Relaxed surfaces of RhCu2Be3 (P4/mmm)

Miller indices refer to the conventional cell with roughly a = 2.7 Å, c = 8.1 Å. A slab's termination, or an adsorbate's site, needn't be the most stable one. Unless it was free, the lattice is the bulk crystal's, which may come from another functional.

A (001) slab (6 Be, 4 Cu and 2 Rh atoms), relaxed in r2SCAN with the first 4 atoms held:
12
Lattice="2.7486 0 0 0 2.7486 0 0 0 28.8355" pbc="T T F"
Rh 0 0 12.426
Be 1.374 1.374 13.729
Cu 0 0 15.106
Be 1.374 1.374 16.394
Cu 0 0 7.164
Be 1.374 1.374 8.378
Cu 0 0 9.751
Be 1.374 1.374 11.112
Cu 0 0 17.686
Be 1.374 1.374 19.053
Rh 0 0 20.39
Be 1.374 1.374 21.498

A (110) slab (18 Be, 12 Cu and 6 Rh atoms), relaxed in r2SCAN:
36
Lattice="3.8871 0 0 0 7.9362 0 0 0 24.0577" pbc="T T F"
Rh 0 0 7.115
Be 1.944 1.318 7.235
Be 1.944 6.618 7.235
Cu 0 2.69 7.25
Be 1.944 3.968 7.281
Cu 0 5.247 7.25
Be 0 1.266 9.04
Be 0 6.67 9.04
Rh 1.944 0 9.12
Be 0 3.968 9.105
Cu 1.944 2.679 9.186
Cu 1.944 5.257 9.186
Rh 0 0 11.035
Cu 0 2.672 11.008
Cu 0 5.264 11.008
Be 1.944 1.296 11.102
Be 1.944 3.968 11.137
Be 1.944 6.641 11.102
Be 0 3.968 12.921
Rh 1.944 0 13.022
Be 0 1.296 12.956
Cu 1.944 2.672 13.05
Cu 1.944 5.264 13.05
Be 0 6.641 12.956
Rh 0 0 14.938
Cu 0 2.679 14.871
Cu 0 5.257 14.871
Be 1.944 1.266 15.018
Be 1.944 3.968 14.953
Be 1.944 6.67 15.018
Be 0 1.318 16.823
Cu 1.944 2.69 16.807
Be 0 3.968 16.777
Cu 1.944 5.247 16.807
Be 0 6.618 16.823
Rh 1.944 0 16.943

A (103) slab (18 Be, 12 Cu and 6 Rh atoms), relaxed in r2SCAN:
36
Lattice="2.7486 0 0 0 11.4445 0 0 0 23.9201" pbc="T T F"
Be 1.374 5.558 7.21
Rh 0 7.497 7.181
Be 1.374 1.592 7.291
Cu 0 3.467 7.262
Be 1.374 9.319 7.288
Cu 0 11.174 7.301
Rh 0 5.467 9.04
Be 1.374 7.375 9.012
Be 1.374 3.566 9.108
Be 1.374 11.156 9.1
Cu 0 1.595 9.159
Cu 0 9.276 9.197
Be 1.374 5.414 10.948
Rh 0 3.52 10.984
Cu 0 7.339 10.99
Cu 0 11.111 11.004
Be 1.374 1.628 11.069
Be 1.374 9.215 11.059
Rh 0 1.546 12.937
Be 1.374 3.438 12.852
Cu 0 5.399 12.916
Be 1.374 7.296 12.861
Cu 0 9.172 12.931
Be 1.374 11.096 12.972
Cu 0 7.234 14.724
Be 1.374 1.5 14.812
Cu 0 3.47 14.761
Be 1.374 5.355 14.82
Be 1.374 9.135 14.908
Rh 0 11.043 14.88
Be 1.374 3.474 16.629
Cu 0 5.337 16.619
Be 1.374 7.191 16.632
Cu 0 1.599 16.658
Rh 0 9.013 16.739
Be 1.374 10.952 16.71
